Relaxed structures: InP/Hg0.375Zn0.625S0.0625Se0.9375 on InP(110)

Each layer is strained to the substrate's lattice, and an alloy is one quasirandom cell.

Bulk Hg0.375Zn0.625S0.0625Se0.9375, strained in its (110) plane (6 Hg, 1 S, 15 Se and 10 Zn atoms), relaxed in r2SCAN+rVV10:
32
Lattice="8.3226 0 0 0 11.77 0 0 0 8.1468" pbc="T T T"
Se 2.228 4.46 0.906
Se 6.116 4.459 0.912
Hg 4.158 11.729 0.901
Hg 8.313 11.704 0.911
Hg 0.015 5.926 1.009
Zn 4.178 5.943 0.992
Se 2.079 10.044 1.021
Se 6.233 10.051 1.013
Se 8.307 1.485 3.055
Hg 2.128 3.011 3.121
Se 4.173 7.289 3.074
Zn 2.119 8.717 3.113
Zn 6.202 8.741 3.097
Se 4.177 1.338 3.164
Hg 6.195 3.062 3.168
Se 8.31 7.425 3.204
Zn 4.23 5.898 5.135
Zn 8.24 5.896 5.134
Se 2.221 10.18 5.116
Se 6.103 10.181 5.115
Zn 4.163 11.699 5.139
Se 2.077 4.628 5.209
S 6.235 4.612 5.222
Hg 0.002 11.639 5.152
Se 4.17 1.605 6.96
Zn 6.211 3.076 7.025
Se 8.313 7.477 6.996
Se 8.311 1.742 7.089
Zn 2.11 3.021 7.067
Se 4.169 7.349 7.124
Zn 2.115 8.733 7.101
Zn 6.206 8.74 7.103

A superlattice of the two layers (12 Hg, 32 In, 32 P, 2 S, 30 Se and 20 Zn atoms), relaxed in r2SCAN:
128
Lattice="8.3226 0 0 0 11.77 0 0 0 32.9388" pbc="T T T"
P 2.075 10.286 0.912
P 6.24 10.29 0.93
P 2.084 4.381 0.976
P 6.233 4.386 0.954
In 4.159 11.74 1.035
In 4.158 5.828 1.104
In 8.32 5.825 1.079
In 8.318 11.749 1.053
In 2.073 8.875 3.037
In 6.242 8.87 3.045
P 4.156 1.488 3.073
P 8.32 1.486 3.098
In 2.075 2.962 3.075
In 6.24 2.958 3.054
P 4.156 7.401 3.094
P 8.32 7.389 3.079
P 6.237 4.437 5.139
P 2.076 10.318 5.148
In 4.158 0.018 5.152
In 8.318 0.018 5.174
P 2.077 4.441 5.154
In 4.158 5.915 5.167
In 8.318 5.912 5.154
P 6.238 10.317 5.151
P 4.158 1.501 7.224
P 8.318 1.505 7.239
In 2.079 2.974 7.231
In 6.236 2.976 7.224
P 8.318 7.386 7.227
In 2.079 8.851 7.23
In 6.236 8.851 7.232
P 4.158 7.38 7.25
In 4.158 0.023 9.295
In 8.319 0.023 9.306
P 2.077 4.449 9.311
P 6.239 4.447 9.309
In 4.158 5.919 9.338
In 8.319 5.919 9.302
P 2.078 10.323 9.316
P 6.238 10.324 9.316
P 4.159 1.504 11.364
P 8.32 1.494 11.381
In 2.076 2.967 11.377
In 6.241 2.968 11.381
P 4.159 7.395 11.42
P 8.319 7.397 11.374
In 2.079 8.868 11.411
In 6.238 8.868 11.409
In 4.16 0.045 13.442
P 2.085 4.452 13.448
In 8.321 5.903 13.432
In -0.001 0.038 13.469
P 6.235 4.449 13.458
In 4.16 5.928 13.507
P 2.088 10.342 13.505
P 6.233 10.343 13.501
P 0.001 7.427 15.446
P 0.003 1.545 15.515
P 4.16 1.507 15.517
In 2.097 2.972 15.509
In 6.227 2.966 15.52
In 2.126 8.786 15.525
In 6.198 8.783 15.515
P 4.162 7.295 15.647
Hg 8.321 0.011 17.425
Hg 4.158 0.032 17.475
Hg 0.009 6.117 17.513
Zn 4.176 5.979 17.586
Se 2.193 4.491 17.652
Se 6.146 4.488 17.672
Se 2.077 10.083 17.819
Se 6.244 10.089 17.799
Se 8.307 1.425 19.707
Hg 2.124 2.941 19.847
Se 4.177 7.239 19.753
Zn 2.119 8.651 19.842
Zn 6.209 8.676 19.823
Se 4.179 1.283 19.853
Hg 6.199 2.991 19.902
Se 8.312 7.357 19.89
Zn 8.244 5.847 21.828
Zn 4.236 5.865 21.818
Se 2.226 10.133 21.825
Se 6.11 10.136 21.823
Hg 0.009 11.595 21.809
Zn 4.171 11.653 21.831
Se 2.085 4.583 21.91
S 6.234 4.57 21.927
Se 4.174 1.554 23.663
Zn 6.212 3.027 23.723
Se 8.315 7.428 23.696
Se 8.314 1.693 23.765
Zn 2.114 2.971 23.766
Se 4.173 7.31 23.815
Zn 2.115 8.685 23.805
Zn 6.21 8.703 23.814
Hg 8.318 11.685 25.749
Se 2.232 4.413 25.754
Se 6.118 4.416 25.754
Zn 4.179 5.899 25.819
Hg 4.161 11.695 25.765
Hg 0.019 5.878 25.857
Se 2.078 10.013 25.859
Se 6.242 10.02 25.863
Se 8.314 1.474 27.895
Se 4.174 7.246 27.898
Zn 2.121 8.676 27.933
Zn 6.206 8.689 27.93
Se 4.179 1.321 28.024
Hg 2.134 3.004 27.998
Hg 6.198 3.045 28.027
Se 8.316 7.381 28.063
Se 2.223 10.143 29.916
Se 6.109 10.138 29.927
Zn 4.235 5.883 29.966
Zn 8.243 5.884 30.01
Hg 0.006 11.595 29.954
Zn 4.169 11.661 29.978
Se 2.082 4.602 30.096
S 6.237 4.587 30.088
Se 4.17 1.569 31.826
Se 8.311 1.669 31.931
Zn 6.218 3.091 31.948
Se 4.169 7.416 31.914
Se 8.312 7.459 31.918
Zn 2.103 3.031 32.009
Zn 2.103 8.848 32.006
Zn 6.218 8.858 32.029
